Relaxed point defects in PbGe2I6 (R-3m)

Each is one defect in a periodic cell, named by the atoms that it adds and removes. Nearby atoms may have rearranged, and its site needn't be the most stable one. Unless it was free, the lattice is the bulk crystal's, which may come from another functional.

One interstitial B atom (BGe14I42Pb7, atomic moments summing to 0.6 μB), loosely relaxed in r2SCAN+rVV10:
64
Lattice="2.1568 -11.2071 0 10.784 -3.7357 0 -2.1568 1.2452 20.9935" pbc="T T T"
I 10.741 -6.149 1.923
I 10.831 -13.631 1.965
I 4.349 -9.947 1.959
I 8.663 -9.909 1.986
I 2.177 -6.193 1.978
I 6.445 -6.15 1.952
I 4.361 -2.439 1.957
I 2.002 -3.457 4.984
I 8.337 -7.309 5.174
I 6.637 -11.233 5.365
I 4.249 -7.659 5.362
I 6.644 -3.476 5.354
I 0.064 0.003 5.357
I 11.209 -11.064 5.783
Ge 3.493 -5.131 6.604
Ge 8.408 -4.955 7.048
Ge 2.345 -1.187 7.031
Ge 6.623 -8.559 7.073
Ge 10.783 -8.231 7.106
Ge 8.571 -12.568 7.205
Ge 2.368 -9.141 7.258
B 1.59 -5.921 7.279
I 6.435 -6.207 8.716
I 4.276 -2.584 8.716
I 8.789 -9.674 8.758
I 10.738 -13.886 8.891
I 4.514 -10.152 8.896
I 0.149 -2.423 8.858
I 2.073 -6.773 9.242
I 6.537 -11.278 12.196
I 4.363 -7.541 12.214
I 8.649 -7.505 12.19
I 2.179 -3.804 12.182
I 6.46 -3.783 12.205
I 0.034 -0.053 12.186
I 10.721 -11.295 12.263
Ge 8.618 -12.532 13.942
Ge 2.16 -8.799 13.93
Ge 6.507 -8.784 13.908
Ge 8.629 -5.051 13.898
Ge -0.015 -5.033 13.918
Ge 4.305 -5.037 13.91
Ge 2.172 -1.316 13.891
I 10.806 -13.781 15.629
I 4.331 -10.04 15.604
I 8.633 -10.005 15.638
I 2.144 -6.296 15.611
I 6.483 -6.291 15.605
I 4.268 -2.585 15.638
I 0.003 -2.544 15.607
I 6.495 -11.157 18.901
I 4.304 -7.453 18.894
I 0.004 -7.411 18.883
I 8.64 -7.414 18.934
I 2.165 -3.703 18.944
I 6.493 -3.713 18.904
I 0.034 0.017 18.93
Pb 0.022 -9.893 20.899
Pb 4.348 -9.919 20.939
Pb 8.645 -9.916 20.942
Pb 2.165 -6.201 20.939
Pb 6.453 -6.191 20.918
Pb 4.345 -2.436 20.926
Pb 0.017 -2.45 20.963

One interstitial B atom (BGe14I42Pb7, charge +2, atomic moments summing to 0.6 μB), loosely relaxed in r2SCAN+rVV10:
64
Lattice="2.1568 -11.2071 0 10.784 -3.7357 0 -2.1568 1.2452 20.9935" pbc="T T T"
Pb 6.473 -11.204 0.02
Pb 10.786 -11.209 0.015
Pb 4.314 -7.473 0.024
Pb 8.622 -7.467 0.01
Pb 2.158 -3.737 0.021
Pb 6.477 -3.736 0.026
Pb 0 -0.003 0.01
I 10.787 -6.225 2.045
I 10.803 -13.692 2.058
I 4.317 -9.967 2.051
I 8.636 -9.956 2.051
I 2.153 -6.227 2.053
I 6.469 -6.231 2.056
I 4.314 -2.474 2.058
I 10.796 -11.201 5.349
I 2.157 -3.716 5.346
I 6.476 -3.7 5.309
I 6.465 -11.109 5.389
I 4.261 -7.498 5.378
I 8.61 -7.46 5.363
I 0.082 -0.045 5.363
Ge 8.649 -12.375 6.924
Ge 4.261 -4.971 6.891
Ge 8.678 -5.038 6.916
Ge 10.783 -8.719 7.043
Ge 6.495 -8.825 7.147
Ge 2.239 -8.608 7.102
Ge 2.02 -1.226 7.095
I 4.296 -9.967 8.819
I 8.627 -9.975 8.783
I 2.172 -6.223 8.765
I -0.027 -2.486 8.767
I 10.548 -13.801 8.895
I 6.475 -5.99 8.879
I 4.504 -2.637 8.895
B 6.457 -3.746 9.688
I 6.473 -3.744 11.941
I 6.464 -11.203 12.181
I 10.79 -11.152 12.197
I 4.327 -7.485 12.184
I 8.679 -7.504 12.193
I 2.119 -3.763 12.2
I 0.013 0.009 12.179
Ge 2.136 -8.805 13.927
Ge 6.405 -8.67 13.923
Ge 0.002 -4.988 13.874
Ge 2.223 -1.229 13.919
Ge 8.608 -12.274 13.966
Ge 4.163 -5.094 13.985
Ge 8.789 -5.068 13.969
I 10.782 -13.71 15.595
I 4.303 -9.98 15.612
I 8.601 -10.043 15.634
I 2.206 -6.235 15.639
I 6.464 -6.244 15.596
I -0.055 -2.454 15.638
I 4.292 -2.504 15.593
I 6.463 -11.212 18.999
I 0.008 -7.474 18.981
I 4.306 -7.475 18.986
I 8.619 -7.479 18.981
I 2.16 -3.735 18.987
I 6.473 -3.735 18.965
I -0.002 -0.005 18.995

One interstitial Al atom (AlGe14I42Pb7, charge +3), loosely relaxed in r2SCAN+rVV10:
64
Lattice="2.1568 -11.2071 0 10.784 -3.7357 0 -2.1568 1.2452 20.9935" pbc="T T T"
I 10.783 -13.684 1.98
I 4.33 -9.972 1.969
I 8.622 -9.964 2.004
I 10.783 -6.249 1.98
I 2.307 -6.182 2.187
I 6.354 -6.126 2.197
I 4.291 -2.649 2.206
Al 4.315 -4.983 3.717
I 4.342 -7.297 5.318
I 2.301 -3.869 5.326
I 6.317 -3.825 5.335
I 10.74 -11.258 5.394
I 6.461 -11.18 5.39
I 8.673 -7.531 5.402
I -0.018 -0.043 5.384
Ge 8.498 -12.422 7.13
Ge 10.781 -8.909 7.149
Ge 6.586 -8.694 7.149
Ge 1.964 -8.841 7.167
Ge 8.782 -5.167 7.171
Ge 2.177 -1.088 7.159
Ge 4.321 -5.014 7.401
I 10.77 -13.716 8.8
I 4.297 -10.024 8.806
I 8.609 -9.998 8.809
I -0.016 -2.524 8.812
I 2.122 -6.308 8.866
I 6.493 -6.298 8.884
I 4.297 -2.468 8.874
I 6.482 -11.199 12.166
I 10.791 -11.21 12.17
I 4.316 -7.479 12.169
I 8.639 -7.477 12.169
I 2.162 -3.733 12.152
I 6.486 -3.729 12.163
I -0.001 0.004 12.172
Ge 8.627 -12.457 13.884
Ge 2.157 -8.723 13.886
Ge 6.474 -8.72 13.883
Ge 0.004 -4.981 13.877
Ge 4.309 -4.982 13.88
Ge 8.629 -4.975 13.886
Ge 2.152 -1.248 13.879
I 10.776 -13.71 15.603
I 4.316 -9.982 15.596
I 8.631 -9.958 15.596
I 2.161 -6.231 15.595
I 6.448 -6.233 15.594
I -0.008 -2.503 15.592
I 4.305 -2.494 15.591
I 0.018 -7.426 18.945
I 2.159 -3.749 18.902
I 6.421 -3.748 18.941
I 0.012 -0.047 18.945
I 6.578 -11.176 18.979
I 4.294 -7.595 18.982
I 8.549 -7.397 18.992
Pb 2.158 -6.268 20.848
Pb 4.303 -9.947 20.944
Pb -0.014 -2.472 20.862
Pb 4.345 -2.478 20.853
Pb 8.622 -2.497 20.94
Pb 8.608 -9.986 20.959
Pb 6.494 -6.233 20.962

One interstitial Al atom (AlGe14I42Pb7, charge +1), relaxed in r2SCAN+rVV10:
64
Lattice="2.1568 -11.2071 0 10.784 -3.7357 0 -2.1568 1.2452 20.9935" pbc="T T T"
I 10.771 -13.692 1.982
I 4.328 -9.955 1.975
I 8.625 -9.938 1.961
I 2.095 -6.265 1.973
I 6.535 -6.244 1.973
I 10.785 -6.239 1.966
I 4.313 -2.417 1.96
Al 4.312 -4.965 3.669
I 4.323 -7.59 5.437
I 8.616 -7.479 5.449
I 2.047 -3.678 5.439
I 6.554 -3.659 5.433
I 0.016 0.004 5.442
I 6.488 -11.21 5.457
I 10.781 -11.189 5.455
Ge 8.671 -12.408 7.175
Ge 2.132 -8.761 7.188
Ge 6.482 -8.764 7.174
Ge 10.737 -8.707 7.176
Ge 8.681 -4.988 7.171
Ge 2.14 -1.199 7.175
Ge 4.314 -4.983 7.274
I 6.425 -6.204 8.849
I 10.79 -13.705 8.882
I 4.299 -9.984 8.886
I 8.618 -9.963 8.893
I 2.189 -6.214 8.861
I 4.302 -2.55 8.854
I -0.034 -2.483 8.882
I 6.475 -11.207 12.179
I 10.795 -11.202 12.175
I 4.319 -7.468 12.182
I 8.625 -7.461 12.178
I 2.164 -3.728 12.178
I 6.478 -3.73 12.183
I 0.007 0.005 12.189
Ge 8.63 -12.453 13.883
Ge 2.157 -8.716 13.885
Ge 6.469 -8.716 13.884
Ge 0 -4.977 13.88
Ge 4.311 -4.98 13.885
Ge 8.627 -4.978 13.886
Ge 2.156 -1.248 13.886
I 10.78 -13.705 15.59
I 4.307 -9.968 15.589
I 8.625 -9.967 15.588
I 2.146 -6.229 15.586
I 6.462 -6.23 15.587
I -0.008 -2.497 15.591
I 4.309 -2.497 15.588
I 6.45 -11.218 18.9
I 0.003 -7.486 18.932
I 8.639 -7.485 18.903
I 4.311 -7.447 18.906
I 2.152 -3.744 18.9
I 6.481 -3.714 18.921
I -0.023 -0.008 18.933
Pb 8.582 -9.995 20.914
Pb 4.309 -9.911 20.902
Pb 2.15 -6.248 20.888
Pb 6.516 -6.234 20.895
Pb -0.015 -2.482 20.88
Pb 4.336 -2.484 20.874
Pb 0 -9.957 20.988

One interstitial Al atom (AlGe14I42Pb7, charge -1), relaxed in r2SCAN+rVV10:
64
Lattice="2.1568 -11.2071 0 10.784 -3.7357 0 -2.1568 1.2452 20.9935" pbc="T T T"
Pb 4.317 -7.471 0.004
Pb 10.779 -3.738 0.001
I 10.776 -13.695 2.012
I 4.317 -9.962 2.012
I 8.632 -9.957 2.006
I 2.162 -6.225 2.028
I 6.464 -6.213 2.031
I 10.799 -6.232 2.01
I 4.319 -2.497 2.015
I 6.509 -11.263 5.279
I 10.776 -11.157 5.289
I 8.599 -7.462 5.265
I -0.017 0.012 5.255
I 4.303 -7.53 5.384
I 2.098 -3.703 5.388
I 6.501 -3.701 5.4
Ge 2.223 -8.747 6.942
Ge 8.701 -12.432 6.983
Ge 6.434 -8.804 6.962
Ge 10.704 -8.633 6.978
Ge 8.587 -4.893 6.955
Ge 2.083 -1.31 6.951
Ge 4.301 -4.991 8.016
I 10.761 -13.762 8.736
I 4.266 -9.915 8.715
I 0.033 -2.481 8.73
I 8.597 -9.945 8.756
I 1.853 -6.396 8.837
I 6.758 -6.439 8.82
I 4.276 -2.128 8.847
Al 4.297 -4.975 10.503
I 6.771 -3.584 12.146
I 4.368 -7.834 12.151
I 1.863 -3.516 12.163
I 0.026 -0.012 12.227
I 6.523 -11.247 12.275
I 10.813 -11.149 12.255
I 8.592 -7.484 12.264
Ge 4.331 -4.981 12.988
Ge 8.561 -12.43 14.043
Ge 2.086 -8.743 14.005
Ge 6.548 -8.661 14.045
Ge 0.043 -5.073 14.032
Ge 8.705 -5.066 14.014
Ge 2.192 -1.156 14.022
I 2.131 -6.264 15.588
I 6.537 -6.263 15.603
I 4.323 -2.433 15.602
I 10.79 -13.748 15.7
I 8.655 -9.989 15.733
I 4.276 -9.913 15.715
I 0.033 -2.499 15.718
I 6.472 -11.209 18.976
I 0.005 -7.48 18.976
I 4.312 -7.472 18.972
I 8.618 -7.475 18.981
I 2.16 -3.75 18.963
I 6.473 -3.738 18.955
I -0.002 -0.007 18.982
Pb 4.315 -9.963 20.989
Pb 8.634 -9.964 20.989
Pb 6.466 -6.215 20.991
Pb 0.007 -2.503 20.988
Pb 4.313 -2.497 20.979

One interstitial Al atom (AlGe14I42Pb7, atomic moments summing to 0.5 μB), relaxed in r2SCAN+rVV10:
64
Lattice="2.1568 -11.2071 0 10.784 -3.7357 0 -2.1568 1.2452 20.9935" pbc="T T T"
Pb 12.933 -14.937 0.002
Pb 6.472 -11.208 0.004
Pb 8.621 -7.451 -0.001
I 10.761 -13.696 2.014
I 8.645 -9.951 2.002
I 4.317 -9.948 2.01
I 2.156 -6.236 2.022
I 6.465 -6.223 2.036
I 10.802 -6.224 2.01
I 4.311 -2.498 2.014
I 6.494 -11.22 5.301
I 10.769 -11.16 5.31
I 8.628 -7.473 5.296
I 0 0.011 5.276
I 4.309 -7.439 5.478
I 2.16 -3.741 5.472
I 6.458 -3.731 5.46
Ge 8.711 -12.413 6.991
Ge 2.207 -8.762 6.972
Ge 6.444 -8.819 7.001
Ge 10.691 -8.627 7
Ge 8.615 -4.9 6.986
Ge 2.09 -1.284 6.991
Ge 4.297 -5.002 7.888
I 10.764 -13.745 8.742
I 4.262 -9.935 8.742
I 8.599 -9.96 8.786
I 0.021 -2.468 8.755
I 1.907 -6.391 8.868
I 6.731 -6.394 8.861
I 4.279 -2.18 8.873
Al 4.302 -4.977 10.518
I 4.358 -7.778 12.118
I 1.91 -3.567 12.12
I 6.715 -3.587 12.116
I 6.518 -11.223 12.246
I 10.798 -11.167 12.231
I 8.611 -7.487 12.239
I 0.032 -0.013 12.214
Ge 4.341 -4.971 13.168
Ge 8.581 -12.411 14.003
Ge 2.072 -8.759 13.988
Ge 6.545 -8.683 13.991
Ge 0.018 -5.073 13.992
Ge 8.724 -5.069 13.989
Ge 2.182 -1.148 13.991
I 2.19 -6.231 15.515
I 6.467 -6.223 15.522
I 4.317 -2.522 15.511
I 10.796 -13.736 15.676
I 4.284 -9.951 15.676
I 8.642 -9.98 15.708
I 0.006 -2.496 15.686
I 2.158 -3.746 18.947
I 6.461 -11.224 18.985
I 0.016 -7.472 18.967
I 4.317 -7.474 18.983
I 8.607 -7.484 18.988
I 6.474 -3.73 18.962
I -0.004 -0.011 18.991
Pb 8.634 -9.973 20.985
Pb 2.16 -6.217 20.987
Pb 0.005 -2.512 20.99
Pb 4.305 -2.508 20.986

One interstitial Al atom (AlGe14I42Pb7, charge +2, atomic moments summing to 0.5 μB), relaxed in r2SCAN+rVV10:
64
Lattice="2.1568 -11.2071 0 10.784 -3.7357 0 -2.1568 1.2452 20.9935" pbc="T T T"
I 10.772 -13.695 1.98
I 4.325 -9.957 1.977
I 8.621 -9.946 1.995
I 10.799 -6.237 1.97
I 2.205 -6.223 2.095
I 6.445 -6.179 2.099
I 4.311 -2.538 2.083
Al 4.319 -4.968 3.671
I 6.471 -11.16 5.403
I 10.753 -11.212 5.414
I 8.663 -7.493 5.402
I 4.339 -7.362 5.384
I 2.234 -3.799 5.383
I 6.371 -3.75 5.38
I 0.004 0.007 5.394
Ge 8.563 -12.395 7.145
Ge 10.775 -8.801 7.149
Ge 6.546 -8.683 7.144
Ge 2.176 -1.101 7.15
Ge 2.023 -8.775 7.168
Ge 8.736 -5.082 7.156
Ge 4.313 -4.978 7.366
I 10.781 -13.694 8.82
I 4.3 -9.993 8.822
I 8.612 -9.961 8.83
I -0.027 -2.486 8.822
I 2.115 -6.261 8.883
I 6.501 -6.252 8.883
I 4.296 -2.442 8.88
I 6.477 -11.194 12.181
I 10.785 -11.205 12.177
I 4.318 -7.472 12.17
I 8.638 -7.472 12.179
I 2.159 -3.728 12.164
I 6.481 -3.725 12.172
I 0.001 0.004 12.175
Ge 8.627 -12.452 13.885
Ge 2.155 -8.719 13.883
Ge 6.469 -8.714 13.885
Ge -0.001 -4.978 13.881
Ge 4.308 -4.98 13.882
Ge 8.626 -4.975 13.885
Ge 2.151 -1.248 13.882
I 10.779 -13.706 15.592
I 4.309 -9.972 15.588
I 8.624 -9.96 15.591
I 2.153 -6.235 15.586
I 6.451 -6.228 15.589
I -0.012 -2.5 15.589
I 4.303 -2.494 15.587
I 6.514 -11.185 18.949
I 0.007 -7.45 18.94
I 2.159 -3.748 18.903
I 6.455 -3.736 18.927
I 0.006 -0.021 18.938
I 4.301 -7.538 18.953
I 8.584 -7.426 18.951
Pb 4.308 -9.941 20.947
Pb 2.156 -6.257 20.875
Pb 6.494 -6.224 20.945
Pb -0.014 -2.479 20.865
Pb 4.345 -2.48 20.854
Pb 8.603 -9.976 20.952
Pb 8.626 -2.49 20.954

One interstitial C atom (CGe14I42Pb7, charge +2), loosely relaxed in r2SCAN+rVV10:
64
Lattice="2.1568 -11.2071 0 10.784 -3.7357 0 -2.1568 1.2452 20.9935" pbc="T T T"
I 10.741 -13.721 1.993
I 4.251 -10 2.023
I 8.589 -10.003 2.036
I 10.74 -6.264 2.008
I 2.116 -6.236 2.008
I 6.425 -6.237 2.029
I 4.281 -2.508 2.012
I 10.364 -3.93 4.97
I 4.343 -7.55 5.433
I 8.573 -7.569 5.365
I 6.371 -3.724 5.377
I 11.065 -11.381 5.494
I 6.439 -11.147 5.464
I 2.15 -3.57 5.462
C 2.952 -10.619 6.339
Ge 8.74 -12.536 7.137
Ge 2.525 -8.764 7.106
Ge 6.685 -8.72 7.117
Ge 10.896 -8.738 7.135
Ge 4.179 -4.742 7.087
Ge 8.419 -5.102 7.194
Ge 2.133 -0.683 7.239
I 10.807 -13.831 8.745
I -0.057 -2.42 8.707
I 8.699 -10.017 8.821
I 4.361 -2.521 8.818
I 2.14 -6.19 8.859
I 6.534 -6.205 8.85
I 4.393 -9.827 9.066
I 6.467 -11.228 12.131
I 10.782 -11.243 12.125
I 8.63 -7.476 12.144
I 4.302 -7.443 12.132
I 6.489 -3.75 12.14
I 2.136 -3.711 12.123
I -0.015 -0.016 12.153
Ge 8.638 -12.474 13.859
Ge 2.134 -8.738 13.864
Ge 6.464 -8.733 13.866
Ge -0.008 -4.985 13.863
Ge 4.303 -4.963 13.864
Ge 8.613 -5.015 13.868
Ge 2.144 -1.258 13.87
I 10.762 -13.704 15.568
I 4.294 -9.97 15.568
I 8.603 -9.975 15.556
I 6.436 -6.256 15.559
I 2.15 -6.242 15.557
I -0.015 -2.54 15.572
I 4.294 -2.521 15.571
I -0.045 -7.489 18.942
I -0.031 -0.037 18.939
I 6.423 -11.23 18.966
I 4.256 -7.497 18.959
I 8.579 -7.488 18.956
I 2.113 -3.782 18.951
I 6.423 -3.78 18.95
Pb 8.596 -2.517 20.902
Pb 4.275 -9.991 20.972
Pb 8.587 -9.962 20.957
Pb 2.103 -6.255 20.99
Pb 6.402 -6.264 20.97
Pb -0.021 -2.522 20.97
Pb 4.265 -2.516 20.955

One interstitial C atom (CGe14I42Pb7, charge +4), loosely relaxed in r2SCAN+rVV10:
64
Lattice="2.1568 -11.2071 0 10.784 -3.7357 0 -2.1568 1.2452 20.9935" pbc="T T T"
Pb 10.748 -11.202 0.006
Pb 8.636 -7.425 0.016
Pb 2.19 -3.781 0.062
I 4.35 -9.986 1.975
I 8.606 -9.891 1.995
I 2.133 -6.315 2.013
I 10.832 -6.227 2.011
I 10.528 -13.831 2.195
I 6.435 -5.908 2.186
I 4.563 -2.607 2.243
C 6.455 -3.722 2.951
I 6.492 -3.734 5.143
I 6.473 -11.187 5.398
I 10.763 -11.136 5.402
I 4.333 -7.459 5.406
I 8.691 -7.449 5.41
I 2.141 -3.771 5.407
I -0.009 0.039 5.405
Ge 10.795 -8.7 7.036
Ge 2.145 -8.804 7.135
Ge 6.402 -8.64 7.128
Ge 2.253 -1.199 7.119
Ge 8.631 -12.242 7.193
Ge 4.173 -5.057 7.218
Ge 8.786 -5.05 7.217
I 10.816 -13.676 8.832
I 4.31 -9.964 8.811
I 2.245 -6.166 8.843
I 6.468 -6.249 8.837
I 4.279 -2.468 8.828
I -0.082 -2.422 8.85
I 8.627 -10.054 8.853
I 6.445 -11.215 12.193
I 10.816 -11.209 12.174
I 4.325 -7.482 12.176
I 8.613 -7.512 12.183
I 2.145 -3.706 12.174
I 6.46 -3.747 12.18
I 0.003 0.013 12.178
Ge 8.623 -12.474 13.874
Ge 2.157 -8.713 13.88
Ge 6.466 -8.744 13.892
Ge -0.001 -4.986 13.888
Ge 4.31 -5.002 13.872
Ge 8.623 -4.987 13.876
Ge 2.133 -1.247 13.887
I 10.794 -13.708 15.588
I 4.285 -9.987 15.622
I 8.64 -9.957 15.608
I 2.161 -6.267 15.61
I 6.47 -6.242 15.601
I -0.022 -2.509 15.615
I 4.306 -2.507 15.59
I 6.49 -11.129 18.79
I 2.071 -3.783 18.836
I 6.544 -3.773 18.815
I 4.353 -7.552 18.984
I 0.035 -7.426 18.99
I -0.069 -0.02 19.019
I 8.63 -7.448 19.114
Pb 4.318 -2.483 20.434
Pb 4.351 -9.928 20.929
Pb 2.118 -6.253 20.933
Pb -2.115 1.214 20.961

One interstitial C atom (CGe14I42Pb7), loosely relaxed in r2SCAN+rVV10:
64
Lattice="2.1568 -11.2071 0 10.784 -3.7357 0 -2.1568 1.2452 20.9935" pbc="T T T"
I 10.841 -13.66 1.883
I 6.453 -6.23 1.946
I 4.268 -2.446 1.896
I 8.616 -9.965 1.99
I 4.321 -9.949 2.01
I 2.13 -6.207 2.027
I 10.771 -6.211 2.029
I 6.615 -3.681 4.621
I 8.575 -7.533 5.44
I 10.675 -11.458 5.525
I 4.405 -7.408 5.516
I 2.438 -3.655 5.487
I 0.141 0.006 5.461
I 6.638 -11.359 5.555
C 6.224 -3.424 6.668
Ge 6.556 -8.55 7.091
Ge 8.458 -12.63 7.194
Ge 2.254 -8.653 7.206
Ge 10.778 -8.737 7.229
Ge 1.927 -1.133 7.213
Ge 7.959 -4.5 7.317
Ge 4.51 -4.377 7.251
I 8.718 -10.03 8.833
I 4.263 -9.969 8.94
I 2.102 -6.273 8.879
I 0.05 -2.631 8.861
I 6.501 -6.313 9.004
I 10.836 -13.671 9.073
I 4.356 -2.396 9.114
I 10.795 -11.25 12.236
I 6.497 -11.246 12.224
I 4.329 -7.523 12.222
I 8.67 -7.534 12.221
I 2.178 -3.804 12.227
I 6.496 -3.81 12.242
I 0.036 -0.085 12.228
Ge 8.634 -12.524 13.935
Ge 2.167 -8.776 13.931
Ge 6.476 -8.755 13.93
Ge -0.008 -5.059 13.933
Ge 8.66 -5.053 13.932
Ge 4.311 -5.041 13.934
Ge 2.158 -1.317 13.928
I 10.787 -13.772 15.634
I 4.312 -10.022 15.628
I 8.627 -10.035 15.635
I 2.157 -6.312 15.638
I 6.478 -6.299 15.634
I 0.011 -2.555 15.644
I 4.323 -2.565 15.645
I 6.461 -11.19 18.922
I -0.025 -7.496 18.926
I 8.596 -7.454 18.869
I 4.295 -7.404 18.923
I 2.12 -3.745 18.937
I 6.479 -3.74 18.935
I 0.019 -0.031 18.91
Pb 4.295 -9.904 20.929
Pb 8.617 -9.903 20.927
Pb 4.299 -2.476 20.877
Pb -2.111 1.224 20.939
Pb 2.105 -6.234 20.975
Pb 6.477 -6.228 20.967
Pb -0.051 -2.496 20.958

One interstitial C atom (CGe14I42Pb7, charge -2), loosely relaxed in r2SCAN+rVV10:
64
Lattice="2.1568 -11.2071 0 10.784 -3.7357 0 -2.1568 1.2452 20.9935" pbc="T T T"
I 10.769 -6.331 1.843
I 10.705 -13.667 1.876
I 4.371 -9.938 1.863
I 8.612 -9.978 1.974
I 2.158 -6.263 1.976
I 6.467 -6.215 1.98
I 4.265 -2.497 1.964
I 0.01 -0.103 4.526
I 6.518 -11.175 5.429
I 4.373 -7.594 5.414
I 8.638 -7.564 5.406
I 2.089 -3.828 5.396
I 6.399 -3.589 5.369
I 10.85 -11.271 5.457
C 2.232 -11.012 6.645
Ge 8.484 -12.478 7.084
Ge 10.885 -8.808 7.088
Ge 6.604 -8.588 7.116
Ge 2.248 -9.074 7.24
Ge 4.301 -4.953 7.226
Ge 9.178 -4.518 7.218
Ge 1.709 -0.843 7.24
I 8.634 -9.95 8.916
I 6.4 -6.24 8.862
I 4.397 -2.57 8.879
I 2.173 -6.011 8.952
I -0.028 -2.525 8.999
I 10.73 -13.664 9.085
I 4.393 -9.98 9.132
I 6.501 -11.243 12.188
I 10.795 -11.192 12.178
I 4.311 -7.453 12.18
I 8.615 -7.463 12.171
I 6.461 -3.758 12.197
I 2.174 -3.713 12.196
I 0.005 -0.015 12.203
Ge 8.619 -12.465 13.865
Ge 2.155 -8.717 13.867
Ge 6.463 -8.718 13.851
Ge -0.01 -4.987 13.852
Ge 4.312 -4.988 13.862
Ge 8.624 -4.991 13.864
Ge 2.157 -1.262 13.867
I 10.783 -13.717 15.603
I 4.307 -9.966 15.594
I 8.612 -9.977 15.583
I 6.453 -6.263 15.593
I 2.118 -6.249 15.589
I -0.014 -2.508 15.594
I 4.312 -2.505 15.602
I 2.143 -3.755 18.806
I 6.494 -11.242 18.863
I -0.016 -7.491 18.916
I 4.263 -7.511 18.865
I 8.593 -7.45 18.868
I 6.444 -3.761 18.915
I -0.022 -0.029 18.909
Pb 4.339 -10 20.917
Pb 8.603 -9.931 20.935
Pb 6.406 -6.277 20.924
Pb 2.159 -6.199 20.923
Pb 0.018 -2.553 20.908
Pb 4.25 -2.508 20.925
Pb 8.608 -2.507 20.904

One interstitial C atom (CGe14I42Pb7, charge -1, atomic moments summing to 0.7 μB), loosely relaxed in r2SCAN+rVV10:
64
Lattice="2.1568 -11.2071 0 10.784 -3.7357 0 -2.1568 1.2452 20.9935" pbc="T T T"
I 10.834 -13.657 1.893
I 6.465 -6.28 1.889
I 4.262 -2.44 1.882
I 8.623 -9.972 1.989
I 4.32 -9.946 2.004
I 2.151 -6.196 2.015
I 10.768 -6.216 2.018
I 6.535 -3.778 4.577
I 8.591 -7.563 5.428
I 0.147 0.037 5.445
I 10.757 -11.406 5.513
I 6.6 -11.292 5.544
I 4.359 -7.398 5.524
I 2.37 -3.626 5.478
C 6.244 -3.512 6.655
Ge 6.592 -8.66 7.129
Ge 8.48 -12.758 7.246
Ge 2.237 -8.613 7.179
Ge 1.979 -1.152 7.172
Ge 10.748 -8.722 7.273
Ge 4.544 -4.468 7.261
Ge 7.961 -4.54 7.272
I 4.311 -9.958 8.944
I 8.683 -9.831 8.923
I 2.062 -6.28 8.929
I 0.047 -2.566 8.861
I 6.482 -6.272 9.018
I 10.817 -13.7 9.081
I 4.296 -2.427 9.144
I 6.508 -11.228 12.234
I 10.788 -11.248 12.238
I 4.329 -7.513 12.222
I 8.669 -7.502 12.239
I 2.166 -3.797 12.235
I 0.041 -0.075 12.227
I 6.499 -3.797 12.257
Ge 8.641 -12.511 13.934
Ge 2.166 -8.775 13.915
Ge 6.48 -8.757 13.921
Ge 0.003 -5.045 13.924
Ge 4.319 -5.041 13.926
Ge 8.658 -5.047 13.926
Ge 2.165 -1.309 13.919
I 10.795 -13.75 15.638
I 4.317 -10.018 15.629
I 8.621 -10.017 15.64
I 2.158 -6.306 15.635
I 6.48 -6.283 15.639
I 4.318 -2.558 15.646
I 0.022 -2.549 15.646
I 6.464 -11.199 18.928
I -0.029 -7.501 18.917
I 8.61 -7.46 18.852
I 4.297 -7.411 18.91
I 2.13 -3.742 18.938
I 6.477 -3.74 18.932
I 0.023 -0.029 18.897
Pb 4.297 -9.906 20.934
Pb 8.628 -9.909 20.941
Pb 6.494 -6.247 20.948
Pb 4.306 -2.481 20.894
Pb 2.103 -6.246 20.959
Pb -0.049 -2.492 20.954
Pb -2.113 1.225 20.951

One interstitial C atom (CGe14I42Pb7, charge +1, atomic moments summing to 0.7 μB), loosely relaxed in r2SCAN+rVV10:
64
Lattice="2.1568 -11.2071 0 10.784 -3.7357 0 -2.1568 1.2452 20.9935" pbc="T T T"
I 10.827 -13.67 1.913
I 6.452 -6.228 1.943
I 4.272 -2.441 1.89
I 4.321 -9.959 2.013
I 8.617 -9.958 1.997
I 2.132 -6.212 2.032
I 10.776 -6.223 2.019
I 6.487 -3.656 4.547
I 10.608 -11.519 5.497
I 4.378 -7.46 5.506
I 8.472 -7.346 5.512
I 2.467 -3.656 5.525
I 0.019 -0.04 5.509
I 6.643 -11.304 5.6
C 6.361 -3.485 6.598
Ge 6.519 -8.624 7.069
Ge 8.656 -12.642 7.22
Ge 2.299 -8.648 7.156
Ge 1.96 -1.145 7.198
Ge 10.835 -8.683 7.25
Ge 4.594 -4.421 7.317
Ge 8.057 -4.587 7.354
I 8.738 -10.104 8.8
I 2.123 -6.231 8.832
I 4.228 -9.954 8.921
I 0.044 -2.646 8.883
I 6.449 -6.193 9.027
I 10.721 -13.649 9.07
I 4.353 -2.417 9.119
I 6.497 -11.251 12.192
I 10.798 -11.25 12.221
I 4.321 -7.507 12.209
I 8.656 -7.525 12.192
I 2.185 -3.802 12.218
I 6.488 -3.792 12.249
I 0.007 -0.074 12.202
Ge 8.638 -12.514 13.938
Ge 2.161 -8.786 13.922
Ge 6.479 -8.761 13.923
Ge 0.005 -5.05 13.932
Ge 4.308 -5.048 13.937
Ge 8.651 -5.05 13.929
Ge 2.178 -1.315 13.923
I 10.788 -13.769 15.633
I 4.319 -10.027 15.616
I 8.623 -10.016 15.627
I 2.144 -6.313 15.628
I 6.474 -6.301 15.626
I 0.021 -2.554 15.623
I 4.307 -2.548 15.64
I 6.461 -11.172 18.931
I -0.028 -7.504 18.947
I 8.597 -7.455 18.914
I 2.111 -3.747 18.945
I 6.49 -3.739 18.945
I 0.03 -0.03 18.928
I 4.283 -7.418 18.954
Pb 4.302 -9.9 20.932
Pb 8.618 -9.916 20.945
Pb -0.045 -2.5 20.949
Pb 4.305 -2.477 20.861
Pb -2.109 1.22 20.95
Pb 2.097 -6.235 20.972
Pb 6.48 -6.226 20.963
